Relaxed structures from a DFT study of the aqueous equilibrium [VO2(C2H4O2)(H2O)3]⁺ ⇌ [VO(C2H3O2)(OH)2(H2O)] + H2O + H⁺; ligand, in any protonation state: acetate

They can include metastable forms and fragments. Learned potentials proposed many of the starting structures.

A dissolved species (2 C, 10 H, 7 O and 1 V atoms, charge +1, singlet), relaxed in B3LYP-D4 in a continuum of water:
20
pbc="F F F"
V -1.354 0.855 -0.349
O 0.497 -0.348 0.149
C 1.659 -0.177 -0.249
C 2.789 -1.061 0.159
O 1.975 0.788 -1.081
H 3.022 -1.73 -0.687
H 3.686 -0.461 0.367
H 2.508 -1.664 1.03
O -0.483 1.787 -1.35
O -0.811 1.914 1.321
O -2.867 1.349 -0.45
O -1.608 -0.72 -1.637
O -1.906 -0.584 1.226
H 1.147 1.3 -1.314
H 0.131 2.147 1.39
H -1.062 1.5 2.166
H -0.847 -1.32 -1.736
H -2.385 -1.282 -1.472
H -2.798 -0.963 1.167
H -1.295 -1.329 1.351

A dissolved species (2 C, 8 H, 6 O and 1 V atoms, charge +1, singlet), relaxed in B3LYP-D4 in a continuum of water:
17
pbc="F F F"
V -0.435 1.073 0.703
O -0.258 -0.274 -0.769
C -0.443 -1.515 -0.794
C -0.18 -2.299 -2.028
O -0.84 -2.181 0.247
H -0.811 -3.195 -2.062
H 0.877 -2.617 -1.991
H -0.322 -1.667 -2.914
O -1.676 1.888 0.129
O 1.476 1.482 -0.016
O 0.283 2.422 2.075
O -0.965 0.041 1.821
H -0.955 -1.582 1.031
H 2.195 1.705 0.601
H 1.847 0.893 -0.696
H 0.442 3.332 1.766
H -0.234 2.493 2.897

A dissolved species (2 C, 8 H, 6 O and 1 V atoms, charge +1, singlet), relaxed in B3LYP-D4 in a continuum of water:
17
pbc="F F F"
V -0.398 0.48 1.231
O -0.09 -0.8 -0.279
C -0.581 -0.863 -1.433
C -0.15 -1.92 -2.384
O -1.461 -0.011 -1.862
H 0.767 -1.557 -2.882
H -0.918 -2.097 -3.146
H 0.097 -2.837 -1.836
O -1.492 1.379 0.459
O 1.673 0.483 1.06
O 0.047 1.891 2.646
O -1.142 -0.52 2.222
H -1.662 0.67 -1.166
H 2.215 1.228 1.372
H 2.088 0.131 0.253
H 0.591 1.606 3.404
H 0.417 2.738 2.337

A dissolved species (2 C, 10 H, 7 O and 1 V atoms, charge +1, singlet), relaxed in B3LYP-D4 in a continuum of water:
20
pbc="F F F"
V 0.19 0.554 -1.232
O -0.549 -0.901 -0.061
C 0.025 -1.874 0.484
C -0.707 -2.764 1.422
O 1.281 -2.139 0.288
H -0.562 -2.357 2.438
H -1.779 -2.757 1.192
H -0.293 -3.78 1.395
O -0.632 0.23 -2.563
O 0.982 1.392 0.735
O 1.651 -0.12 -1.428
O 0.658 2.474 -1.768
O -1.573 1.603 -0.321
H 1.684 -1.474 -0.339
H 1.75 0.909 1.079
H 0.366 1.474 1.48
H 1.027 3.018 -1.049
H -0.04 2.999 -2.195
H -2.076 1.068 0.314
H -1.403 2.447 0.128

A dissolved species (2 C, 8 H, 6 O and 1 V atoms, charge +1, singlet), relaxed in B3LYP-D4 in a continuum of water:
17
pbc="F F F"
V 0.626 0.854 -0.362
O -0.89 -0.11 -1.235
C -0.606 -1.234 -0.678
C -1.392 -2.463 -0.935
O 0.409 -1.184 0.083
H -1.212 -3.206 -0.148
H -1.065 -2.875 -1.904
H -2.46 -2.215 -1.015
O -0.078 2.445 -0.539
O 1.696 0.778 -1.493
O 2.01 0.957 1.066
O -0.668 0.867 1.477
H 0.231 3.029 -1.258
H 1.803 1.224 1.979
H 2.941 1.164 0.868
H -0.503 0.243 2.203
H -0.842 1.728 1.892

A dissolved species (2 C, 8 H, 6 O and 1 V atoms, charge +1, singlet), relaxed in B3LYP-D4 in a continuum of water:
17
pbc="F F F"
V -0.866 -0.541 0.77
O 0.44 -1.34 -0.508
C 1.339 -0.457 -0.253
C 2.649 -0.434 -0.942
O 0.973 0.4 0.611
H 2.5 0.054 -1.92
H 3.378 0.144 -0.36
H 3 -1.46 -1.121
O -2.246 -1.376 0.091
O -0.589 -1.375 2.061
O -1.283 1.039 -0.814
O -1.551 1.02 1.799
H -2.568 -1.194 -0.813
H -1.655 0.779 -1.672
H -0.595 1.696 -1.01
H -1.285 1.162 2.725
H -1.64 1.884 1.358

A dissolved species (2 C, 8 H, 6 O and 1 V atoms, charge +1, singlet), relaxed in B3LYP-D4 in a continuum of water:
17
pbc="F F F"
V 0.874 -0.12 1.191
O -0.626 -0.17 0.098
C -1.028 -0.6 -1.084
C -2.356 -0.078 -1.527
O -0.339 -1.385 -1.74
H -2.314 1.022 -1.564
H -3.116 -0.353 -0.779
H -2.623 -0.485 -2.509
O 0.526 -0.928 2.476
O 2.513 0.452 1.44
O 0.203 1.75 1.629
O 1.572 -1.529 -0.041
H 2.982 0.941 0.734
H 0.844 2.478 1.723
H -0.57 2.086 1.141
H 2.494 -1.448 -0.341
H 0.964 -1.634 -0.847

A dissolved species (2 C, 8 H, 6 O and 1 V atoms, charge +1, singlet), relaxed in B3LYP-D4 in a continuum of water:
17
pbc="F F F"
V 1.301 0.235 0.436
O -1.361 0.071 -1.331
C -1.552 -0.458 -0.151
C -2.873 -1.044 0.201
O -0.603 -0.455 0.656
H -3.654 -0.278 0.069
H -2.865 -1.413 1.232
H -3.092 -1.866 -0.5
O 0.712 1.885 0.211
O 1.591 -0.928 -0.866
O 3.264 0.904 0.053
O 1.698 -0.17 1.896
H 3.435 1.116 -0.882
H 0.622 2.475 0.982
H 3.534 1.691 0.558
H 1.999 -1.791 -0.663
H -2.154 0.028 -1.899

A dissolved species with 12 outer waters (2 C, 34 H, 19 O and 1 V atoms, charge +1, singlet), relaxed in B3LYP-D4 in a continuum of water:
56
pbc="F F F"
V -1.197 1.132 -0.611
O 0.253 -1.002 -0.748
C 1.361 -1.058 -1.283
C 2.197 -2.295 -1.34
O 1.906 0.006 -1.844
H 1.639 -3.155 -0.953
H 2.519 -2.477 -2.377
H 3.106 -2.134 -0.738
O 0.113 1.813 -1.347
O -0.342 1.113 1.175
O -2.254 2.306 -0.439
O -1.85 0.248 -2.291
O -2.428 -0.337 0.236
H 1.278 0.793 -1.714
H 0.648 1.311 1.237
H -0.529 0.37 1.829
H -1.197 0.267 -3.064
H -2.12 -0.705 -2.193
H -3.07 -0.019 0.942
H -2.079 -1.212 0.516
O -2.309 -2.403 -2.192
H -3.177 -2.751 -2.45
H -2.154 -2.736 -1.292
O -0.249 -2.617 -4.069
H -0.94 -2.656 -3.37
H 0.541 -3.009 -3.667
O -1.059 -2.628 0.932
H -0.41 -2.315 0.26
H -1.134 -3.589 0.836
O 2.015 -0.215 3.615
H 2.713 -0.87 3.464
H 2.156 0.478 2.926
O -2.718 0.032 4.358
H -1.903 -0.339 3.939
H -3.065 -0.679 4.918
O -0.191 0.096 -4.303
H 0.68 0.43 -4.04
H -0.104 -0.892 -4.28
O -4.096 0.533 2.07
H -3.679 0.333 2.949
H -4.932 0.043 2.063
O -0.553 -0.814 2.946
H 0.392 -0.756 3.238
H -0.644 -1.617 2.387
O 2.164 1.647 1.574
H 2.173 2.638 1.63
H 2.86 1.406 0.914
O 2.037 4.359 1.51
H 1.525 4.457 0.668
H 1.467 4.733 2.199
O 4.093 1.008 -0.273
H 3.538 0.578 -0.95
H 4.7 0.315 0.03
O 0.653 4.475 -0.855
H 1.195 4.818 -1.581
H 0.46 3.54 -1.1

A dissolved species with 12 outer waters (2 C, 34 H, 19 O and 1 V atoms, charge +1, singlet), relaxed in B3LYP-D4 in a continuum of water:
56
pbc="F F F"
V -0.266 0.629 -1.672
O 1.497 -0.432 -0.599
C 2.574 -0.782 -1.108
C 3.62 -1.52 -0.341
O 2.877 -0.495 -2.349
H 4.259 -2.108 -1.011
H 4.247 -0.771 0.172
H 3.153 -2.156 0.421
O 0.769 0.921 -2.911
O 0.36 2.092 -0.524
O -1.666 1.293 -2.08
O -0.713 -1.234 -2.288
O -1.101 -0.172 0.214
H 2.133 0.067 -2.736
H 1.34 2.248 -0.327
H -0.244 2.586 0.12
H -0.169 -2.009 -1.941
H -1.684 -1.478 -2.18
H -2.09 -0.241 0.188
H -0.775 -1.068 0.497
O 2.889 2.488 -0.117
H 3.113 3.43 -0.076
H 3.226 2.097 0.732
O -3.488 2.473 -0.343
H -2.924 2.183 -1.093
H -4.142 3.08 -0.722
O 1.466 3.621 -3.402
H 1.08 4.071 -2.635
H 1.222 2.682 -3.27
O -3.278 -1.763 -2.052
H -3.471 -2.693 -1.857
H -3.582 -1.261 -1.26
O -3.811 -0.198 0.156
H -4.276 -0.456 0.966
H -3.923 0.778 0.062
O 3.749 1.279 2.161
H 3.001 0.644 2.301
H 3.739 1.86 2.936
O 1.617 -0.444 2.218
H 0.862 0.09 2.545
H 1.531 -0.402 1.241
O -0.745 1.05 2.664
H -0.96 0.606 1.808
H -1.376 0.692 3.307
O 0.627 -3.273 -1.308
H 0.399 -3.13 -0.356
H 0.222 -4.12 -1.548
O -1.979 -3.933 2.625
H -2.298 -3.471 3.416
H -1.645 -4.781 2.958
O -0.142 -2.512 1.186
H -0.773 -3.024 1.749
H 0.509 -2.102 1.787
O -1.255 3.305 1.124
H -1.18 2.652 1.855
H -2.121 3.111 0.699

A dissolved species (2 C, 7 H, 6 O and 1 V atoms, singlet), relaxed in B3LYP-D4 in a continuum of water:
16
pbc="F F F"
V -0.02 -0.834 -0.999
O -1.006 0.805 -0.114
C 0.095 1.307 0.282
C 0.168 2.604 1.01
O 1.132 0.631 -0.014
H -0.771 2.801 1.544
H 0.319 3.401 0.263
H 1.024 2.61 1.697
O -1.547 -1.769 -1.046
O 1.332 -2.006 -0.909
O -0.183 -1.49 1.286
O 0.097 -0.249 -2.451
H -2.08 -1.698 -1.856
H 1.942 -2.027 -1.666
H 0.514 -2.125 1.517
H -1.015 -1.961 1.455

A dissolved species (2 C, 5 H, 5 O and 1 V atoms, singlet), relaxed in B3LYP-D4 in a continuum of water:
13
pbc="F F F"
V 0.089 -1.469 0.047
O -1.161 -0.187 -0.899
C -0.544 0.843 -0.451
C -0.993 2.228 -0.745
O 0.461 0.579 0.286
H -0.132 2.909 -0.77
H -1.556 2.259 -1.687
H -1.66 2.543 0.075
O 1.834 -1.55 1.092
O -0.924 -2.262 1.002
O 0.54 -2.414 -1.168
H 2.181 -2.437 1.293
H 1.864 -1.044 1.925

A dissolved species (2 C, 9 H, 7 O and 1 V atoms, singlet), relaxed in B3LYP-D4 in a continuum of water:
19
pbc="F F F"
V 1.041 0.572 -1.2
O -0.619 0.408 0.114
C -0.74 0.507 1.382
C -2.129 0.368 1.949
O 0.242 0.703 2.149
H -2.798 1.093 1.46
H -2.511 -0.638 1.715
H -2.136 0.523 3.034
O 2.244 0.066 -2.153
O 0.956 -1.693 -0.503
O -0.455 -0.086 -2.491
O 0.853 2.14 -1.488
O 2.131 0.732 0.496
H 0.066 -1.983 -0.249
H 1.249 -2.32 -1.183
H -0.284 -0.942 -2.919
H -1.311 -0.174 -2.034
H 2.745 -0.008 0.634
H 1.457 0.732 1.289

A dissolved species (2 C, 7 H, 6 O and 1 V atoms, singlet), relaxed in B3LYP-D4 in a continuum of water:
16
pbc="F F F"
V 1.343 -0.365 -0.04
O -0.25 -0.187 1.322
C -1.076 -0.657 0.476
C -2.531 -0.786 0.761
O -0.568 -0.973 -0.649
H -2.963 -1.616 0.187
H -2.703 -0.915 1.837
H -3.018 0.15 0.438
O 1.945 -0.423 -1.728
O 2.286 0.875 0.84
O 0.295 1.658 -0.765
O 1.9 -1.729 0.506
H 1.686 0.335 -2.281
H 2.913 0.558 1.513
H -0.163 1.659 -1.62
H 0.904 2.412 -0.797

A dissolved species with 12 outer waters (2 C, 31 H, 18 O and 1 V atoms, singlet), relaxed in B3LYP-D4 in a continuum of water:
52
pbc="F F F"
V 1.373 -0.044 -0.618
O 1.208 1.909 0.139
C 2.393 1.893 0.614
C 2.949 3.039 1.385
O 3.037 0.819 0.41
H 2.577 2.955 2.419
H 2.586 3.989 0.969
H 4.045 3.005 1.397
O -0.367 -0.212 -0.749
O 2.068 -1.71 -0.487
O 0.922 -0.458 1.682
O 1.815 0.352 -2.078
H -0.796 -0.231 -1.688
H 2.633 -2.003 -1.259
H 1.709 -0.934 2.033
H 0.182 -1.116 1.778
O -3.763 1.034 -2.501
H -3.333 1.892 -2.25
H -4.226 0.739 -1.702
O -1.074 -2.304 1.917
H -1.797 -1.727 1.591
H -0.803 -2.834 1.133
O -2.606 -0.239 0.823
H -1.822 -0.175 0.226
H -3.372 -0.32 0.235
O 0.186 1.526 3.442
H 0.161 1.107 4.315
H 0.496 0.816 2.828
O -1.725 -3.138 -2.536
H -2.601 -3.425 -2.238
H -1.131 -3.291 -1.762
O -0.031 -3.519 -0.371
H 0.324 -4.418 -0.302
H 0.758 -2.927 -0.42
O 3.559 -2.554 -2.535
H 4.351 -2.002 -2.643
H 3.075 -2.449 -3.37
O 3.173 -2.058 2.034
H 2.962 -2.927 2.408
H 2.916 -2.117 1.087
O -2.274 2.099 2.31
H -1.439 1.888 2.793
H -2.478 1.276 1.811
O -1.048 3.556 0.324
H -0.209 3.057 0.245
H -1.539 3.08 1.04
O -2.456 3.358 -1.982
H -3.018 4.147 -2.006
H -1.948 3.428 -1.129
O -1.52 -0.44 -3
H -2.386 0.019 -2.854
H -1.697 -1.409 -2.909

A dissolved species with 12 outer waters (2 C, 31 H, 18 O and 1 V atoms, singlet), relaxed in B3LYP-D4 in a continuum of water:
52
pbc="F F F"
V 1.347 -0.26 -0.174
O 0.346 0.782 1.351
C 1.406 1.367 1.767
C 1.353 2.347 2.889
O 2.468 1.063 1.153
H 0.768 1.924 3.719
H 0.826 3.247 2.534
H 2.362 2.619 3.222
O -0.081 -1.24 -0.489
O 2.763 -1.164 -0.746
O 1.675 -1.559 1.658
O 1.205 0.895 -1.262
H -0.826 -0.792 -1.022
H 3.146 -0.911 -1.644
H 2.023 -2.442 1.41
H 0.905 -1.711 2.269
O -1.79 0.126 4.306
H -2.128 0.52 3.466
H -2.581 -0.121 4.808
O -1.284 -0.255 -4.397
H -0.361 0.091 -4.369
H -1.756 0.335 -5.004
O -0.421 -2.084 3.279
H -1.003 -2.419 2.556
H -0.9 -1.311 3.659
O -2.282 2.438 -0.782
H -2.402 2.135 0.143
H -1.406 2.889 -0.781
O 3.688 -0.524 -3.137
H 3.922 -1.326 -3.629
H 2.908 -0.148 -3.606
O 0.274 3.533 -0.752
H 0.473 4.132 -1.487
H 0.731 2.698 -0.976
O -2.02 -0.09 -1.775
H -2.068 0.867 -1.515
H -1.831 -0.119 -2.747
O -1.721 -2.944 1
H -2.513 -2.385 0.845
H -1.036 -2.485 0.468
O 1.328 0.675 -4.043
H 1.211 0.939 -3.107
H 1.494 1.503 -4.522
O -2.359 1.104 1.77
H -2.802 0.345 1.325
H -1.397 0.974 1.612
O -3.579 -0.969 0.322
H -3.2 -0.741 -0.558
H -4.54 -0.985 0.205
O 2.884 -3.712 0.336
H 3.767 -3.944 0.66
H 3.015 -2.904 -0.207
